Relaxed point defects in Cu3Au5 (P4/mmm)

Each is one defect in a periodic cell, named by the atoms that it adds and removes. Nearby atoms may have rearranged, and its site needn't be the most stable one. Unless it was free, the lattice is the bulk crystal's, which may come from another functional.

One Cu vacancy (Au60Cu35), relaxed in r2SCAN:
95
Lattice="5.6954 -8.5432 0 17.0863 -8.5432 0 -19.934 11.3909 15.1021" pbc="T T T"
Cu 19.941 -14.247 0.006
Cu 14.232 -11.4 0.002
Cu 17.093 -11.386 0.003
Cu 5.705 -8.528 0.009
Cu 8.53 -8.527 0.012
Cu 11.388 -8.532 0.008
Cu 14.246 -8.533 0.005
Cu 5.705 -5.709 0.01
Cu 8.534 -5.709 0.01
Cu 11.385 -5.702 0.005
Cu 5.706 -2.859 0.006
Cu 2.836 -2.843 0.006
Au 15.661 -12.816 1.773
Au 9.965 -9.965 1.771
Au 12.815 -9.97 1.776
Au 15.664 -9.965 1.77
Au 4.283 -7.119 1.805
Au 7.119 -7.118 1.841
Au 9.955 -7.119 1.805
Au 12.815 -7.118 1.782
Au 1.423 -4.269 1.776
Au 4.274 -4.273 1.774
Au 7.12 -4.286 1.799
Au 1.422 -1.409 1.799
Au 14.243 -11.404 3.971
Au 11.385 -8.55 3.973
Au 2.856 -5.688 3.974
Au 11.386 -5.689 3.973
Au 5.695 -2.861 3.972
Au -0.001 -2.834 3.97
Au 2.85 -2.834 3.971
Au -2.841 -0.007 3.973
Au 8.52 -8.518 4.061
Au 5.722 -5.721 4.063
Au 8.523 -5.718 4.061
Au 0.025 0.024 4.062
Cu 12.816 -9.967 5.75
Cu 1.423 -4.271 5.75
Cu -4.271 1.424 5.745
Cu 9.978 -9.977 5.755
Cu 4.226 -7.12 5.756
Cu 10.013 -7.119 5.756
Cu -1.412 -4.261 5.756
Cu 4.261 -4.261 5.754
Cu 7.121 -4.23 5.759
Cu 1.423 -1.465 5.76
Cu -1.434 -1.434 5.754
Au 8.522 -8.521 7.484
Au 5.715 -5.717 7.485
Au 8.524 -5.717 7.485
Au 0.018 0.02 7.485
Au 2.85 -5.694 7.553
Au -2.846 -2.853 7.564
Au 5.695 -2.854 7.562
Au -0.002 -2.841 7.563
Au 2.848 -2.841 7.563
Au -5.698 -0.002 7.552
Au -2.846 -0.002 7.554
Au -5.698 2.85 7.554
Cu 7.119 -7.12 9.316
Cu 1.422 -4.273 9.345
Cu 4.282 -4.287 9.339
Cu -4.272 -1.422 9.346
Cu -1.413 -1.408 9.34
Cu 1.423 -1.388 9.33
Cu 4.26 -1.409 9.338
Cu -7.148 1.423 9.327
Cu -4.273 1.423 9.345
Cu -1.397 1.424 9.328
Cu -9.966 4.236 9.329
Cu -7.131 4.257 9.341
Au 2.85 -5.697 11.11
Au 5.698 -5.701 11.121
Au -2.85 -2.851 11.107
Au 0 -2.843 11.107
Au 2.844 -2.843 11.102
Au -8.547 0.005 11.123
Au -5.702 0.002 11.113
Au -2.845 0.002 11.112
Au 0.002 0.005 11.124
Au -8.547 2.842 11.124
Au -5.701 2.846 11.113
Au -11.39 5.692 11.104
Au 1.426 -4.271 13.317
Au -4.272 -1.425 13.324
Au -1.424 -1.427 13.326
Au 1.425 -1.425 13.332
Au -9.967 1.425 13.344
Au -7.118 1.425 13.331
Au -4.27 1.424 13.327
Au -1.426 1.427 13.326
Au -12.816 4.273 13.315
Au -9.968 4.273 13.324
Au -7.118 4.273 13.324
Au -12.814 7.114 13.321
